Relaxed point defects in BaBiIO5 (Cmc21)

Each is one defect in a periodic cell, named by the atoms that it adds and removes. Nearby atoms may have rearranged, and its site needn't be the most stable one. Unless it was free, the lattice is the bulk crystal's, which may come from another functional.

O in place of one Ba atom (Ba7Bi8I8O41, charge -1, atomic moments summing to 0.9 μB), loosely relaxed in r2SCAN:
64
Lattice="3.1162 -8.5899 5.6961 3.1162 -8.5899 -5.6961 12.4648 0 0" pbc="T T T"
Ba 12.472 -10.155 -4.531
Bi 3.177 -7.702 -4.483
Bi 9.37 -7.655 -4.398
Ba 6.263 -10.087 -4.21
O 10.683 -8.798 -3.153
O 14.304 -8.766 -3.179
O 4.486 -8.51 -2.858
O 8.063 -8.469 -2.75
I 12.528 -13.014 -1.898
Ba 12.453 -7.179 -1.892
I 9.337 -4.52 -1.876
I 6.286 -13.055 -1.77
I 3.196 -4.568 -1.68
O 12.708 -11.235 -1.611
Bi 15.585 -9.653 -1.616
O 6.112 -11.29 -1.503
Bi 9.4 -9.631 -1.502
O 9.511 -2.79 -1.382
O 14.002 -13.623 -1.03
Ba 6.301 -7.415 -1.029
O 10.777 -5.223 -1.006
O 2.971 -2.954 -0.937
O 17.373 -13.753 -0.804
O 8.031 -5.106 -0.754
O 7.653 -13.491 -0.653
O 11.24 -13.373 -0.67
O 14.377 -5.504 -0.741
O 4.599 -5.217 -0.714
O 10.882 -8.559 -0.366
O 14.032 -8.629 -0.398
O 1.327 -0.272 -0.074
O 4.194 -8.608 0.019
O 4.885 -0.144 0.056
O 8.281 -8.691 0.179
I 12.535 -4.331 0.871
I 15.597 -12.94 1.049
Bi 15.174 -7.492 0.99
I 6.279 -4.156 1.041
Ba 12.457 -10.214 1.091
O 15.426 -14.74 1.166
Bi 9.667 -7.439 1.177
I 9.247 -12.627 1.292
O 12.502 -6.066 1.41
O 6.366 -5.879 1.537
O 9.342 -14.413 1.569
O 11.084 -3.676 1.729
O 14.061 -12.356 1.831
O 1.36 -3.668 1.952
O 7.64 -3.484 2.043
O 4.905 -3.551 2.069
O 10.687 -12.036 2.244
O 16.704 -12.676 2.448
O 7.949 -12.104 2.427
O 14.351 -8.83 2.501
O 10.856 -8.707 2.474
O 4.662 -8.411 3.04
O 8.525 -7.613 3.132
O 4.12 -7.174 3.076
Bi 9.319 -9.375 3.978
Bi 15.519 -9.748 4.095
Ba 12.49 -7.189 4.05
Ba 6.44 -6.91 4.446
O 14.248 -8.671 5.389
O 10.696 -8.586 5.416

O in place of one Bi atom (Ba8Bi7I8O41, charge +1, atomic moments summing to 1.7 μB), loosely relaxed in r2SCAN:
64
Lattice="3.1162 -8.5899 5.6961 3.1162 -8.5899 -5.6961 12.4648 0 0" pbc="T T T"
Ba 12.113 -10.344 -4.378
Ba 6.142 -9.953 -4.364
O 14.762 -8.354 -4.441
Bi 9.327 -7.555 -4.392
O 14.108 -8.723 -3.311
O 10.686 -8.607 -2.976
O 8.008 -8.572 -2.945
O 4.545 -8.608 -2.782
I 3.068 -4.469 -1.774
I 9.368 -4.39 -1.8
I 6.167 -12.969 -1.716
I 12.497 -13.025 -1.739
Ba 12.474 -7.113 -1.598
Bi 15.863 -9.661 -1.481
Bi 9.347 -9.566 -1.54
Ba 6.242 -7.118 -1.489
O 12.436 -11.267 -1.331
O 6.078 -11.219 -1.26
O 3.105 -2.729 -1.288
O 9.469 -2.659 -1.29
O 13.948 -13.595 -0.814
O 7.649 -13.484 -0.808
O 10.735 -5.118 -0.842
O 14.121 -5.058 -0.799
O 7.982 -4.967 -0.778
O 17.328 -13.661 -0.654
O 4.389 -5.173 -0.734
O 11.209 -13.684 -0.642
O 14.383 -8.49 -0.257
O 8.057 -8.549 -0.08
O 10.734 -8.542 -0.143
O 4.581 -8.759 0.075
O 11.01 -0.229 0.142
I 9.45 -12.738 1.146
I 15.606 -12.673 1.093
I 6.011 -4.249 1.08
I 12.403 -4.159 1.093
Ba 12.5 -9.946 1.276
Bi 3.21 -7.599 1.264
Bi 9.422 -7.495 1.262
Ba 6.423 -10.098 1.416
O 5.956 -5.997 1.528
O 9.57 -14.465 1.633
O 15.543 -14.393 1.618
O 12.438 -5.886 1.63
O 14.203 -11.976 2.024
O 4.604 -3.547 1.981
O 10.963 -3.547 2.023
O 10.815 -11.973 2.075
O 1.249 -3.426 2.114
O 8.082 -12.156 2.186
O 4.451 -11.978 2.157
O 7.329 -3.691 2.211
O 10.74 -8.498 2.73
O 4.583 -8.732 2.778
O 14.334 -8.588 2.783
O 8.059 -8.416 2.758
Bi 15.657 -9.828 3.921
Bi 9.351 -9.506 4.113
Ba 12.497 -7.109 4.249
Ba 6.269 -6.992 4.191
O 4.433 -8.632 5.21
O 7.998 -8.552 5.595
O 10.69 -8.565 5.588

O in place of one Bi atom (Ba8Bi7I8O41, charge -1), loosely relaxed in r2SCAN:
64
Lattice="3.1162 -8.5899 5.6961 3.1162 -8.5899 -5.6961 12.4648 0 0" pbc="T T T"
Ba 12.283 -10.232 -4.356
O 14.634 -8.037 -4.414
Bi 9.349 -7.571 -4.378
Ba 6.136 -9.983 -4.302
O 14.117 -8.676 -3.201
O 10.693 -8.616 -2.963
O 8.035 -8.542 -2.893
O 4.591 -8.62 -2.76
I 12.448 -13.04 -1.766
I 3.106 -4.484 -1.837
I 9.32 -4.382 -1.839
I 6.23 -13.001 -1.717
Bi 15.708 -9.618 -1.622
Ba 12.486 -7.111 -1.627
Bi 9.354 -9.585 -1.522
Ba 6.205 -7.177 -1.453
O 3.153 -2.741 -1.387
O 6.252 -11.259 -1.251
O 12.386 -11.285 -1.348
O 9.331 -2.663 -1.292
O 10.714 -5.073 -0.894
O 7.651 -13.614 -0.776
O 13.889 -13.607 -0.822
O 4.446 -5.137 -0.794
O 14.166 -5.053 -0.837
O 7.958 -5.041 -0.834
O 11.142 -13.697 -0.689
O 17.333 -13.617 -0.684
O 14.278 -8.504 -0.246
O 10.707 -8.527 -0.13
O 4.46 -8.784 0.01
O 8.043 -8.616 -0.035
O 11.033 -0.193 0.11
I 6.105 -4.238 1.047
I 9.432 -12.717 1.103
I 15.551 -12.671 1.061
I 12.424 -4.204 1.072
Ba 12.532 -9.872 1.322
Bi 3.171 -7.589 1.277
Bi 9.376 -7.526 1.302
Ba 6.289 -10.062 1.421
O 6.094 -5.986 1.488
O 12.448 -5.944 1.546
O 15.427 -14.399 1.55
O 9.583 -14.413 1.681
O 14.158 -11.974 1.997
O 10.77 -11.899 2.025
O 4.718 -3.591 2.015
O 10.986 -3.618 2.018
O 4.446 -12.082 2.111
O 8.035 -12.126 2.104
O 7.461 -3.647 2.108
O 1.284 -3.525 2.111
O 4.51 -8.585 2.708
O 8.046 -8.492 2.791
O 10.726 -8.488 2.76
O 14.3 -8.467 2.82
Bi 9.379 -9.544 4.142
Bi 15.751 -9.617 4.176
Ba 6.186 -7.152 4.278
Ba 12.546 -7.12 4.322
O 4.649 -8.789 5.443
O 8.043 -8.617 5.643
O 10.711 -8.577 5.604

O in place of one Bi atom (Ba8Bi7I8O41, charge -3), loosely relaxed in r2SCAN:
64
Lattice="3.1162 -8.5899 5.6961 3.1162 -8.5899 -5.6961 12.4648 0 0" pbc="T T T"
Bi 9.281 -7.585 -4.37
Ba 12.483 -10.063 -4.348
Ba 6.039 -10.011 -4.334
O 13.865 -7.905 -3.432
O 7.954 -8.603 -2.941
O 10.611 -8.505 -2.874
O 4.51 -8.716 -2.749
O 13.927 -9.099 -2.554
I 3.11 -4.437 -1.937
I 9.286 -4.445 -1.913
I 6.269 -12.97 -1.786
I 12.471 -13.077 -1.743
Ba 6.157 -7.164 -1.56
Bi 9.322 -9.559 -1.516
Ba 12.526 -7.114 -1.494
O 3.224 -2.685 -1.543
O 9.222 -2.715 -1.463
Bi 15.734 -9.621 -1.405
O 6.302 -11.238 -1.283
O 12.392 -11.383 -1.144
O 13.916 -13.72 -0.86
O 7.709 -13.597 -0.883
O 4.464 -5.078 -0.903
O 7.898 -5.082 -0.927
O 10.649 -5.053 -0.87
O 14.169 -4.909 -0.895
O 11.171 -13.841 -0.722
O 4.934 -13.604 -0.736
O 10.933 -0.692 -0.38
O 8.055 -8.501 -0.084
O 10.712 -8.652 -0.019
O 4.596 -8.556 0.003
O 14.41 -8.433 -0.029
I 9.455 -12.723 0.966
I 15.561 -12.678 0.976
I 12.378 -4.173 1.048
I 6.178 -4.148 1.003
Bi 9.445 -7.523 1.325
Bi 3.286 -7.404 1.333
Ba 6.291 -9.967 1.398
Ba 12.622 -9.829 1.44
O 12.422 -5.934 1.421
O 9.489 -14.428 1.545
O 15.492 -14.39 1.507
O 6.193 -5.888 1.463
O 8.06 -12.074 1.927
O 10.805 -11.988 1.936
O 4.498 -12.051 1.952
O 14.183 -12.004 1.952
O 4.762 -3.529 1.957
O 10.966 -3.656 2.06
O 13.736 -3.57 2.092
O 7.515 -3.519 2.054
O 4.603 -8.433 2.674
O 8.105 -8.494 2.778
O 10.777 -8.453 2.841
O 14.402 -8.303 2.766
Bi 15.673 -9.686 4.088
Bi 9.419 -9.56 4.159
Ba 6.154 -7.22 4.304
Ba 12.739 -7.26 4.527
O 4.586 -8.863 5.411
O 8.016 -8.678 5.628
O 10.664 -8.578 5.664

O in place of one Bi atom (Ba8Bi7I8O41, charge -5), loosely relaxed in r2SCAN:
64
Lattice="3.1162 -8.5899 5.6961 3.1162 -8.5899 -5.6961 12.4648 0 0" pbc="T T T"
Ba 5.812 -10.161 -4.387
Bi 9.309 -7.638 -4.393
Ba 12.812 -9.965 -4.334
O 8.013 -8.669 -2.968
O 10.686 -8.486 -2.883
O 4.625 -8.681 -2.777
O 14.083 -8.567 -2.705
I 3.213 -4.399 -1.995
I 9.239 -4.363 -1.973
I 12.451 -13.006 -1.752
I 6.247 -13.007 -1.675
Bi 15.576 -9.467 -1.585
Ba 6.199 -7.181 -1.585
Bi 9.393 -9.567 -1.526
Ba 12.542 -7.042 -1.466
O 3.242 -2.658 -1.534
O 9.299 -2.646 -1.434
O 6.239 -11.258 -1.236
O 12.399 -11.285 -1.232
O 10.539 -5.116 -0.968
O 1.852 -4.991 -0.966
O 4.609 -4.997 -0.995
O 7.812 -4.943 -1.009
O 7.724 -13.544 -0.751
O 11.068 -13.629 -0.694
O 13.78 -13.648 -0.692
O 4.97 -13.635 -0.556
O 10.755 -8.578 -0.051
O 4.487 -8.453 -0.054
O 8.091 -8.519 -0.108
O 14.292 -8.411 -0.002
O 12.448 -2.391 0.792
I 15.572 -12.663 1.011
I 9.428 -12.593 0.955
I 6.223 -4.048 1.006
Bi 9.486 -7.506 1.342
Bi 3.19 -7.373 1.338
I 12.294 -4.248 1.265
Ba 6.187 -9.854 1.374
Ba 12.63 -9.796 1.434
O 6.304 -5.786 1.477
O 15.497 -14.359 1.601
O 9.476 -14.271 1.608
O 11.902 -6.068 1.821
O 8.034 -11.916 1.916
O 10.768 -11.832 1.925
O 4.493 -11.998 1.981
O 14.202 -11.96 1.976
O 4.8 -3.497 1.989
O 7.573 -3.363 2.009
O 13.759 -4.071 2.377
O 10.908 -3.66 2.393
O 4.548 -8.333 2.689
O 14.294 -8.252 2.746
O 10.698 -8.57 2.819
O 8.054 -8.491 2.779
Bi 9.323 -9.609 4.155
Ba 6.199 -7.12 4.267
Ba 12.511 -7.046 4.267
Bi 15.581 -9.471 4.35
O 4.668 -8.619 5.441
O 14.06 -8.59 5.436
O 7.975 -8.673 5.622
O 10.651 -8.656 5.645

O in place of one Bi atom (Ba8Bi7I8O41, charge -2, atomic moments summing to 0.9 μB), loosely relaxed in r2SCAN:
64
Lattice="3.1162 -8.5899 5.6961 3.1162 -8.5899 -5.6961 12.4648 0 0" pbc="T T T"
Ba 12.418 -10.095 -4.533
Bi 9.347 -7.57 -4.388
Ba 6.124 -10.032 -4.257
O 14.123 -8.015 -3.613
O 10.702 -8.605 -3.014
O 8.041 -8.519 -2.863
O 14.074 -9.105 -2.794
O 4.581 -8.698 -2.69
I 3.146 -4.482 -1.882
I 9.322 -4.433 -1.905
I 12.43 -13.027 -1.779
I 6.253 -12.971 -1.709
Ba 12.501 -7.091 -1.611
Bi 9.388 -9.568 -1.542
Bi 15.844 -9.69 -1.385
Ba 6.219 -7.195 -1.436
O 3.225 -2.741 -1.435
O 9.277 -2.71 -1.396
O 12.371 -11.306 -1.256
O 6.26 -11.233 -1.219
O 13.859 -13.652 -0.857
O 7.979 -5.097 -0.874
O 10.729 -5.055 -0.933
O 14.202 -5.022 -0.872
O 4.49 -5.139 -0.847
O 11.111 -13.733 -0.745
O 7.656 -13.591 -0.75
O 17.332 -13.6 -0.725
O 10.725 -8.497 -0.171
O 14.383 -8.461 -0.246
O 1.522 -0.373 -0.212
O 8.059 -8.672 0.013
O 4.912 -0.088 0.005
O 4.566 -8.662 0.109
I 9.421 -12.703 1.046
I 15.546 -12.694 1.024
I 6.187 -4.19 1.027
I 12.418 -4.175 1.026
Ba 12.556 -9.909 1.276
Bi 3.181 -7.462 1.307
Bi 9.377 -7.533 1.294
O 12.412 -5.936 1.417
O 6.233 -5.926 1.5
O 9.494 -14.409 1.618
O 15.45 -14.412 1.553
Ba 6.243 -9.977 1.556
O 4.465 -12.083 2.033
O 10.792 -11.968 1.988
O 14.154 -12.005 1.975
O 4.792 -3.574 2.009
O 10.981 -3.607 1.975
O 7.544 -3.518 2.031
O 8.056 -12.056 2.056
O 13.754 -3.589 2.11
O 14.249 -8.429 2.6
O 10.712 -8.551 2.69
O 4.457 -8.355 2.804
O 8.035 -8.405 2.859
Bi 9.358 -9.533 4.135
Bi 15.618 -9.604 4.171
Ba 12.601 -7.137 4.222
Ba 6.12 -7.185 4.411
O 14.067 -8.873 5.374
O 10.68 -8.506 5.526

O in place of one Bi atom (Ba8Bi7I8O41, charge -4, atomic moments summing to 0.9 μB), loosely relaxed in r2SCAN:
64
Lattice="3.1162 -8.5899 5.6961 3.1162 -8.5899 -5.6961 12.4648 0 0" pbc="T T T"
Ba 5.86 -10.113 -4.365
Bi 9.285 -7.621 -4.394
Ba 12.723 -9.956 -4.33
O 7.989 -8.648 -2.963
O 10.672 -8.509 -2.922
O 4.584 -8.724 -2.722
O 14.055 -8.648 -2.676
I 3.206 -4.422 -1.938
I 9.244 -4.366 -1.932
I 12.484 -12.964 -1.797
I 6.242 -12.991 -1.719
Ba 6.175 -7.199 -1.555
Bi 9.375 -9.561 -1.547
Bi 15.549 -9.526 -1.54
Ba 12.535 -7.055 -1.48
O 3.238 -2.676 -1.479
O 9.28 -2.641 -1.409
O 12.404 -11.242 -1.285
O 6.254 -11.252 -1.244
O 7.815 -4.97 -0.983
O 10.543 -5.109 -0.92
O 1.848 -5.033 -0.923
O 4.59 -5.03 -0.924
O 7.703 -13.566 -0.789
O 11.1 -13.624 -0.785
O 13.815 -13.583 -0.726
O 17.391 -13.622 -0.644
O 10.74 -8.581 -0.081
O 8.07 -8.547 -0.098
O 4.485 -8.485 0.024
O 14.29 -8.395 0.033
O 12.505 -2.339 0.488
I 15.581 -12.665 1.047
I 9.425 -12.642 0.961
I 6.22 -4.078 1.015
I 12.345 -4.219 1.155
Bi 9.452 -7.532 1.311
Ba 6.205 -9.929 1.386
Ba 12.595 -9.846 1.404
Bi 3.191 -7.445 1.387
O 6.278 -5.817 1.497
O 15.476 -14.373 1.601
O 9.51 -14.334 1.568
O 12.031 -6.002 1.795
O 8.04 -11.983 1.94
O 10.772 -11.874 1.912
O 4.507 -12.037 2.033
O 14.222 -11.949 2.018
O 4.813 -3.49 1.999
O 7.587 -3.408 2.008
O 13.799 -3.897 2.249
O 11.001 -3.559 2.263
O 10.697 -8.576 2.782
O 4.506 -8.482 2.789
O 8.045 -8.506 2.763
O 14.302 -8.392 2.817
Bi 9.327 -9.59 4.153
Ba 6.253 -7.083 4.222
Ba 12.449 -7.028 4.241
Bi 15.587 -9.3 4.509
O 14.035 -8.457 5.541
O 7.961 -8.657 5.613
O 10.639 -8.605 5.614
O 4.66 -8.437 5.551

O in place of one I atom (Ba8Bi8I7O41, charge +1), loosely relaxed in r2SCAN:
64
Lattice="3.1162 -8.5899 5.6961 3.1162 -8.5899 -5.6961 12.4648 0 0" pbc="T T T"
Bi 9.383 -7.489 -4.708
Ba 12.476 -10.174 -4.508
Ba 6.221 -10.085 -4.451
Bi 3.087 -7.676 -4.474
O 9.412 -11.969 -3.316
O 10.658 -8.552 -3.17
O 14.244 -8.758 -3.069
O 8.002 -8.374 -3.115
O 4.47 -8.624 -3.011
O 10.543 -11.364 -2.506
O 8.141 -11.217 -2.451
Bi 9.289 -9.409 -1.843
I 9.358 -4.608 -1.783
I 3.091 -4.419 -1.845
I 12.493 -13.078 -1.737
I 6.211 -12.933 -1.729
Bi 15.622 -9.665 -1.607
Ba 12.56 -7.228 -1.643
Ba 6.118 -7.033 -1.593
O 9.421 -2.879 -1.264
O 3.03 -2.678 -1.348
O 12.858 -11.424 -1.139
O 5.845 -11.29 -1.086
O 13.874 -13.994 -1.002
O 17.294 -13.868 -1.028
O 10.78 -5.293 -0.876
O 14.136 -5.099 -0.931
O 4.421 -5.053 -0.799
O 8.043 -5.284 -0.738
O 11.215 -13.696 -0.598
O 7.503 -13.581 -0.631
O 10.668 -8.96 -0.331
O 8.013 -8.818 -0.269
O 14.24 -8.651 -0.203
O 4.452 -8.571 -0.142
I 15.591 -12.909 0.927
I 12.446 -4.272 0.974
I 9.346 -12.688 1.083
Bi 9.408 -7.72 1.139
Bi 3.058 -7.59 1.205
Ba 12.549 -10.23 1.276
Ba 6.152 -10.042 1.35
O 15.679 -14.639 1.439
O 12.511 -6.019 1.433
O 9.258 -14.44 1.521
O 14.184 -12.331 1.918
O 4.469 -12.157 1.891
O 11.03 -3.704 1.972
O 1.347 -3.576 1.959
O 10.718 -12.143 2.137
O 7.988 -11.992 2.068
O 10.672 -8.729 2.539
O 6.262 -4.675 2.485
O 14.292 -8.734 2.614
O 7.995 -8.424 2.626
O 4.481 -8.435 2.723
Bi 9.261 -9.643 3.99
Bi 15.684 -9.644 4.044
Ba 12.528 -7.308 4.004
Ba 6.176 -7.033 4.248
O 10.657 -8.69 5.405
O 14.278 -8.745 5.485
O 7.98 -8.58 5.471
O 4.494 -8.638 5.557

O in place of one I atom (Ba8Bi8I7O41, charge -1, atomic moments summing to 1.7 μB), loosely relaxed in r2SCAN:
64
Lattice="3.1162 -8.5899 5.6961 3.1162 -8.5899 -5.6961 12.4648 0 0" pbc="T T T"
Bi 9.37 -7.571 -4.522
Ba 12.416 -10.161 -4.43
Ba 6.263 -10.093 -4.44
Bi 3.089 -7.643 -4.429
O 8.085 -11.988 -3.309
O 8.092 -8.662 -3.064
O 14.252 -8.711 -3
O 4.481 -8.623 -3.02
O 10.759 -8.515 -3.042
O 11.03 -11.468 -2.308
I 3.079 -4.418 -1.942
I 6.194 -13.013 -1.788
I 9.351 -4.522 -1.8
Bi 9.54 -9.667 -1.708
I 12.38 -12.782 -1.567
Bi 15.631 -9.638 -1.568
Ba 12.544 -7.191 -1.566
Ba 6.272 -7.134 -1.613
O 6.123 -11.267 -1.331
O 9.385 -2.794 -1.271
O 3.121 -2.708 -1.341
O 4.427 -5.204 -1.041
O 14.158 -5.067 -0.952
O 17.228 -13.673 -0.869
O 10.761 -5.193 -0.862
O 13.671 -13.968 -0.847
O 8.021 -5.2 -0.776
O 7.5 -13.624 -0.683
O 13.156 -11.387 -0.715
O 11.074 -13.533 -0.509
O 8.104 -8.75 -0.194
O 10.793 -8.733 -0.174
O 4.519 -8.537 -0.162
O 14.312 -8.608 -0.129
I 15.457 -12.808 0.956
I 12.459 -4.204 0.967
I 9.343 -12.658 1.071
Bi 9.405 -7.65 1.174
Bi 3.166 -7.503 1.213
Ba 6.214 -10.022 1.282
Ba 12.549 -10.034 1.436
O 15.622 -14.523 1.508
O 9.301 -14.403 1.543
O 12.493 -5.938 1.476
O 5.648 -4.339 1.634
O 4.401 -12.024 1.806
O 1.386 -3.533 1.93
O 5.331 -5.608 1.98
O 11.083 -3.568 1.962
O 14.168 -12.209 2.092
O 7.964 -12.009 2.076
O 10.699 -12.034 2.104
O 10.653 -8.606 2.685
O 4.51 -8.467 2.694
O 7.969 -8.456 2.664
O 14.302 -8.481 2.726
Bi 9.244 -9.597 4.047
Bi 15.64 -9.55 4.06
Ba 12.422 -7.149 4.161
Ba 6.226 -7.015 4.231
O 10.638 -8.702 5.532
O 4.477 -8.573 5.545
O 7.962 -8.557 5.505
O 14.249 -8.676 5.556

O in place of one I atom (Ba8Bi8I7O41, charge -3), loosely relaxed in r2SCAN:
64
Lattice="3.1162 -8.5899 5.6961 3.1162 -8.5899 -5.6961 12.4648 0 0" pbc="T T T"
Ba 12.376 -10.236 -4.466
Ba 6.258 -10.083 -4.455
Bi 3.032 -7.621 -4.499
Bi 9.397 -7.603 -4.489
O 10.649 -8.735 -3.072
O 14.21 -8.719 -3.078
O 7.983 -8.551 -3.056
O 4.456 -8.561 -3.029
O 10.755 -12.047 -2.89
O 7.235 -11.679 -2.548
I 9.514 -4.446 -2.078
I 3.125 -4.469 -1.924
I 12.449 -13.035 -1.733
Bi 9.228 -9.692 -1.659
Ba 12.418 -7.273 -1.655
I 6.093 -12.811 -1.595
Bi 15.625 -9.6 -1.609
Ba 6.254 -7.047 -1.607
O 3.022 -2.751 -1.35
O 9.43 -2.754 -1.432
O 12.729 -11.31 -1.217
O 8.187 -5.249 -1.147
O 10.895 -5.104 -1.086
O 14.233 -5.232 -0.974
O 4.496 -5.072 -0.91
O 13.867 -13.789 -0.781
O 5.387 -11.341 -0.766
O 11.191 -13.61 -0.526
O 7.443 -13.499 -0.534
O 17.197 -13.87 -0.409
O 10.624 -8.714 -0.207
O 7.907 -8.634 -0.168
O 14.233 -8.562 -0.198
O 4.43 -8.467 -0.162
I 12.469 -4.21 0.835
I 15.701 -12.837 0.937
I 9.315 -12.622 0.993
Bi 9.298 -7.601 1.181
Bi 3.041 -7.458 1.173
Ba 12.501 -10.06 1.256
Ba 6.123 -9.961 1.376
O 12.537 -5.932 1.392
O 9.27 -14.352 1.515
O 15.471 -14.509 1.617
O 11.02 -3.636 1.754
O 14.309 -12.037 1.935
O 1.29 -3.446 1.861
O 10.69 -11.993 2.008
O 7.984 -11.912 2.011
O 4.54 -12.184 2.059
O 7.57 -5.737 2.185
O 6.755 -4.553 2.398
O 14.237 -8.511 2.639
O 7.986 -8.565 2.687
O 10.67 -8.596 2.664
O 4.434 -8.336 2.693
Bi 9.33 -9.61 4.031
Bi 15.606 -9.54 4.004
Ba 12.458 -7.135 4.139
Ba 6.263 -6.914 4.185
O 10.703 -8.666 5.509
O 14.207 -8.712 5.494
O 4.428 -8.58 5.514
O 8.02 -8.558 5.498

O in place of one I atom (Ba8Bi8I7O41, charge -2, atomic moments summing to 0.9 μB), loosely relaxed in r2SCAN:
64
Lattice="3.1162 -8.5899 5.6961 3.1162 -8.5899 -5.6961 12.4648 0 0" pbc="T T T"
Ba 12.434 -10.134 -4.513
Bi 3.087 -7.62 -4.472
Bi 9.39 -7.596 -4.453
Ba 6.287 -10.135 -4.346
O 10.683 -8.711 -3.094
O 14.266 -8.711 -3.072
O 4.514 -8.526 -2.956
O 8.019 -8.545 -2.968
O 7.316 -11.697 -2.412
I 9.532 -4.423 -2.03
I 12.409 -13.04 -1.89
I 3.15 -4.477 -1.822
Ba 12.47 -7.226 -1.668
Bi 9.292 -9.687 -1.64
Bi 15.68 -9.59 -1.582
I 6.135 -12.835 -1.521
Ba 6.29 -7.051 -1.508
O 12.493 -11.292 -1.432
O 9.47 -2.716 -1.424
O 3.085 -2.746 -1.289
O 8.202 -5.191 -1.071
O 13.814 -13.723 -0.968
O 10.921 -5.072 -1.047
O 14.231 -5.179 -0.866
O 11.078 -13.612 -0.789
O 4.503 -5.106 -0.797
O 5.421 -11.372 -0.685
O 7.476 -13.569 -0.468
O 17.243 -13.89 -0.368
O 10.681 -8.642 -0.233
O 14.269 -8.546 -0.204
O 7.984 -8.714 -0.093
O 4.476 -8.507 -0.087
I 12.454 -4.188 0.911
I 15.744 -12.827 0.951
I 9.321 -12.656 1.029
Ba 12.525 -10.067 1.215
Bi 9.365 -7.609 1.187
Bi 3.072 -7.492 1.219
O 12.496 -5.918 1.439
O 9.335 -14.393 1.533
Ba 6.164 -9.986 1.453
O 15.421 -14.506 1.576
O 6.56 -4.443 1.724
O 10.98 -3.625 1.817
O 14.334 -12.015 1.897
O 7.062 -5.711 1.938
O 10.756 -12.039 1.965
O 1.262 -3.453 1.972
O 4.562 -12.223 2.107
O 8.029 -11.961 2.102
O 7.369 -3.452 2.195
O 10.686 -8.629 2.622
O 14.236 -8.562 2.638
O 4.433 -8.391 2.766
O 8.001 -8.44 2.77
Bi 15.579 -9.587 4.041
Bi 9.329 -9.577 4.06
Ba 12.493 -7.117 4.105
Ba 6.193 -7.057 4.317
O 14.225 -8.656 5.49
O 10.694 -8.583 5.472
O 4.441 -8.683 5.592
O 8.01 -8.613 5.591

Ba in place of one O atom (Ba9Bi8I8O39, charge +2), loosely relaxed in r2SCAN:
64
Lattice="3.1162 -8.5899 5.6961 3.1162 -8.5899 -5.6961 12.4648 0 0" pbc="T T T"
Bi 9.39 -7.638 -4.457
Ba 6.175 -10.183 -4.382
Ba 12.493 -10.045 -4.351
Bi 3.044 -7.608 -4.441
O 10.64 -11.72 -3.363
O 8.001 -8.656 -3.054
O 4.475 -8.569 -3.028
O 10.667 -8.573 -2.937
O 14.285 -8.63 -2.944
Ba 6.284 -7.067 -2.063
I 12.407 -12.978 -1.774
I 6.174 -13.016 -1.718
I 3.24 -4.507 -1.719
I 9.281 -4.503 -1.678
Bi 9.309 -9.566 -1.571
Bi 15.685 -9.542 -1.545
Ba 12.481 -7.162 -1.546
O 3.134 -2.743 -1.343
O 6.091 -11.282 -1.2
O 12.565 -11.267 -1.236
O 9.349 -2.771 -1.203
O 13.732 -13.77 -0.815
O 10.986 -13.549 -0.777
O 17.301 -13.747 -0.729
O 7.582 -13.597 -0.727
O 1.898 -5.194 -0.711
O 10.643 -5.225 -0.715
O 7.877 -5.085 -0.656
O 4.67 -5.015 -0.696
O 10.74 -8.666 -0.124
O 14.257 -8.626 -0.121
O 7.994 -8.361 -0.135
O 4.514 -8.319 -0.129
I 9.366 -12.61 0.986
I 15.53 -12.87 1.085
I 12.417 -4.248 1.072
I 6.204 -3.586 1.094
Bi 9.592 -7.515 1.237
Ba 6.27 -6.903 1.219
Bi 2.908 -7.465 1.253
O 9.324 -14.384 1.357
Ba 6.153 -10.256 1.364
Ba 12.507 -10.125 1.356
O 15.538 -14.625 1.516
O 12.448 -6.005 1.518
O 11 -3.64 2.025
O 4.474 -12.248 2.062
O 14.183 -12.245 2.132
O 7.999 -12.051 2.053
O 10.733 -12.107 2.054
O 13.748 -3.586 2.114
O 4.705 -3.496 2.209
O 10.694 -8.617 2.707
O 14.228 -8.545 2.717
O 4.493 -8.292 2.711
O 7.945 -8.269 2.711
Bi 9.235 -9.554 4.054
Bi 15.63 -9.532 4.064
Ba 12.419 -7.171 4.203
Ba 6.209 -7.13 4.616
O 10.639 -8.713 5.54
O 14.249 -8.662 5.529
O 4.43 -8.658 5.623
O 7.968 -8.665 5.611

Ba in place of one O atom (Ba9Bi8I8O39, charge +4), loosely relaxed in r2SCAN:
64
Lattice="3.1162 -8.5899 5.6961 3.1162 -8.5899 -5.6961 12.4648 0 0" pbc="T T T"
O 14.153 -8.586 -5.633
O 10.635 -8.518 -5.618
Ba 6.223 -10.196 -4.41
Bi 3.12 -7.696 -4.262
Ba 12.418 -9.951 -4.23
Bi 9.253 -7.596 -4.24
O 8.084 -8.866 -2.911
O 4.431 -8.822 -2.933
O 14.234 -8.618 -2.782
O 10.74 -8.367 -2.736
Ba 9.202 -12.432 -2.503
I 5.886 -13.29 -1.969
I 3.1 -4.345 -1.951
O 6.577 -11.612 -1.94
O 11.849 -11.543 -1.933
I 9.516 -4.501 -1.896
I 12.566 -13.206 -1.774
Ba 6.22 -7.456 -1.615
Bi 15.554 -9.753 -1.476
O 3.304 -2.648 -1.454
O 7.411 -14.03 -1.266
Bi 9.522 -9.372 -1.298
Ba 12.609 -7.097 -1.293
O 8.082 -5.468 -1.281
O 9.096 -2.886 -1.187
O 11.061 -13.905 -0.99
O 4.805 -5.024 -0.871
O 10.749 -5.079 -0.708
O 1.976 -4.967 -0.701
O 17.257 -13.356 -0.542
O 13.731 -13.107 -0.404
I 6.354 -4.084 -0.312
O 4.475 -8.77 -0.083
O 8.083 -8.45 -0.016
O 1.251 -0.174 -0.009
O 14.247 -8.807 0.089
O 10.778 -8.397 0.152
O 5.605 -2.857 0.801
O 6.724 -5.255 1.011
I 9.386 -12.908 1.109
I 12.355 -4.156 1.175
I 15.652 -12.571 1.352
Ba 6.342 -10.003 1.377
Bi 3.147 -7.722 1.351
Bi 9.345 -7.348 1.419
O 9.317 -14.642 1.576
O 12.409 -5.889 1.648
O 15.478 -14.307 1.748
Ba 12.402 -9.878 1.665
O 10.818 -12.24 1.977
O 8.052 -12.16 2.089
O 10.932 -3.56 2.135
O 13.685 -3.494 2.241
O 4.716 -12.158 2.351
O 14.432 -11.791 2.435
O 4.399 -8.804 2.763
O 7.987 -8.439 2.775
O 14.205 -8.362 2.962
O 10.657 -8.238 2.959
Bi 15.43 -9.617 4.245
Bi 9.328 -9.411 4.22
Ba 6.111 -7.43 4.328
Ba 12.426 -7.01 4.494
O 7.96 -8.564 5.669
